Relaxed structures from a DFT study of a recoiling As atom in GaAs (F-43m); bonded to 4 Ga, 144-atom cell at 0 K, 3° from pointing at a bonded neighbour, on a line that passes 0.1 Å from the Ga atom 2.5 Å ahead

They can include metastable forms, forms that only their symmetry keeps from distorting, and reference structures, such as a clean host or a free molecule. Many lattices were held, and may come from another functional. Learned potentials proposed many of the starting structures, and made any amorphous part.

A supercell after a recoil (72 As and 72 Ga atoms), relaxed in r2SCAN:
144
Lattice="11.3395 -8.5046 -8.5046 11.3395 -8.5046 8.5046 -11.3395 -8.5046 8.5046" pbc="T T T"
Ga 11.353 -11.132 -5.662
Ga 8.463 -8.513 -5.721
As 7.043 -9.955 -4.313
As 15.391 -12.614 -4.108
As 12.901 -10.138 -4.109
Ga 11.377 -8.608 -2.974
Ga 5.625 -8.536 -2.88
Ga 8.395 -11.259 -2.753
Ga 11.352 -14.168 -2.627
As 12.899 -12.616 -1.63
As 4.217 -9.977 -1.471
As 7.061 -7.138 -1.47
As 4.225 -4.315 -1.471
As 7.043 -12.821 -1.448
As 9.947 -9.95 -1.444
Ga 14.043 -14.139 -0.105
Ga 11.376 -11.481 -0.101
Ga 2.802 -8.561 -0.055
Ga 2.919 -2.755 -0.119
Ga 2.785 -14.229 -0.038
Ga 8.463 -14.228 -0.005
Ga 5.626 -11.387 -0.03
Ga 8.486 -8.556 -0.05
Ga 5.665 -5.717 -0.043
As 15.544 -12.792 1.336
As 12.721 -9.977 1.334
As 4.241 -7.163 1.343
As -1.488 -1.431 1.341
As 1.386 -15.646 1.386
As 7.037 -15.647 1.387
As 12.726 -15.625 1.365
As 18.376 -15.624 1.365
As -1.468 -12.814 1.365
As 4.215 -12.819 1.377
As 9.894 -12.799 1.367
As 1.395 -9.999 1.351
As 7.062 -9.977 1.368
As -1.426 -7.1 1.408
As 1.422 -4.253 1.351
Ga 8.438 -17.084 2.805
Ga 14.125 -17.049 2.782
Ga 5.606 -14.252 2.813
Ga -0.048 -14.231 2.781
Ga 11.291 -14.231 2.78
Ga 16.945 -14.198 2.759
Ga -2.885 -11.403 2.778
Ga 2.794 -11.414 2.798
Ga 8.473 -11.4 2.787
Ga 14.13 -11.384 2.752
Ga -0.008 -8.664 2.828
Ga 11.317 -8.574 2.76
Ga 5.664 -8.55 2.789
Ga -2.989 -5.682 2.826
Ga 3.049 -5.657 2.848
Ga 2.703 -17.117 2.872
Ga 0.049 -5.627 2.876
As 7.012 -18.48 4.215
As 12.715 -18.479 4.198
As 4.204 -15.676 4.219
As -1.445 -15.645 4.212
As 9.871 -15.647 4.197
As 15.553 -15.633 4.194
As -4.3 -12.813 4.199
As 1.377 -12.823 4.208
As 7.038 -12.811 4.199
As 12.716 -12.803 4.188
As -1.48 -10 4.23
As 4.222 -9.976 4.191
As 9.883 -9.966 4.196
As -4.323 -7.156 4.23
As 7.045 -7.121 4.212
As -1.479 -4.259 4.248
As 1.419 -7.155 4.25
Ga 5.576 -5.639 5.53
Ga 8.425 -19.896 5.62
Ga 14.125 -19.893 5.623
Ga 11.29 -17.061 5.602
Ga 2.791 -14.259 5.627
Ga -2.865 -14.225 5.612
Ga 8.454 -14.233 5.608
Ga 14.134 -14.212 5.599
Ga -5.708 -11.382 5.609
Ga -0.034 -11.414 5.629
Ga 5.631 -11.401 5.63
Ga 11.306 -11.382 5.597
Ga -2.889 -8.565 5.639
Ga 8.463 -8.547 5.611
Ga -5.733 -5.712 5.632
Ga 5.552 -17.139 5.699
Ga 2.919 -8.623 5.751
As 4.064 -18.624 6.895
As 7.013 -21.301 7.036
As 12.715 -21.318 7.036
As 9.892 -18.481 7.036
As 1.382 -15.677 7.035
As 12.735 -15.659 7.013
As 7.032 -15.632 7.033
As -1.456 -12.816 7.047
As 4.203 -12.814 7.036
As 9.86 -12.781 7.012
As 7.037 -9.959 7.032
As 12.702 -9.954 7.033
As -4.303 -9.98 7.052
As 1.362 -9.978 7.056
As -1.488 -7.165 7.075
As -7.131 -7.139 7.052
As 4.231 -7.069 7.059
Ga 11.334 -14.183 8.349
Ga 8.439 -22.711 8.432
Ga 5.555 -19.819 8.379
Ga 2.864 -17.132 8.383
Ga 8.384 -17.125 8.389
Ga -0.022 -14.251 8.438
Ga 8.451 -11.372 8.446
Ga 11.29 -19.916 8.454
Ga 5.608 -14.234 8.463
Ga -2.876 -11.4 8.463
Ga 2.8 -11.401 8.469
Ga -5.718 -8.56 8.479
Ga -0.043 -8.554 8.497
Ga 5.621 -8.533 8.452
Ga 11.297 -8.514 8.457
As 7.034 -18.481 9.884
As 4.191 -15.653 9.862
As -1.447 -15.641 9.876
As -4.294 -12.799 9.89
As 1.37 -12.814 9.872
As 7.018 -12.78 9.855
As -7.109 -9.954 9.942
As -1.468 -9.981 9.886
As 4.209 -9.96 9.873
Ga 5.607 -17.052 11.28
Ga -2.874 -14.229 11.287
Ga 2.793 -14.234 11.282
Ga -0.047 -11.4 11.293
Ga 5.608 -11.38 11.299
Ga -5.763 -11.482 11.373
As 4.203 -18.48 12.701
As 1.37 -15.643 12.7
As -1.467 -12.8 12.715
As 4.2 -12.808 12.708
Ga 2.8 -17.047 14.114
Ga -0.047 -14.223 14.115
As -1.467 -15.63 15.535
